Relaxed crystal structures

NaWO3 (R-3c), relaxed in r2SCAN:
{"group": "R-3c", "cell": {"a": 5.458, "c": 13.4}, "sites": [["Na", "6a", 0, 0, 0.25], ["W", "6b", 0, 0, 0], ["O", "18e", 0.4649, 0, 0.25]]}

CmBO3 (R-3c), relaxed in r2SCAN:
{"group": "R-3c", "cell": {"a": 5.1, "c": 17.394}, "sites": [["B", "6a", 0, 0, 0.25], ["Cm", "6b", 0, 0, 0], ["O", "18e", 0.2703, 0, 0.25]]}

PuBO3 (R-3c), relaxed in r2SCAN:
{"group": "R-3c", "cell": {"a": 5.027, "c": 18.154}, "sites": [["B", "6a", 0, 0, 0.25], ["Pu", "6b", 0, 0, 0], ["O", "18e", 0.2741, 0, 0.25]]}
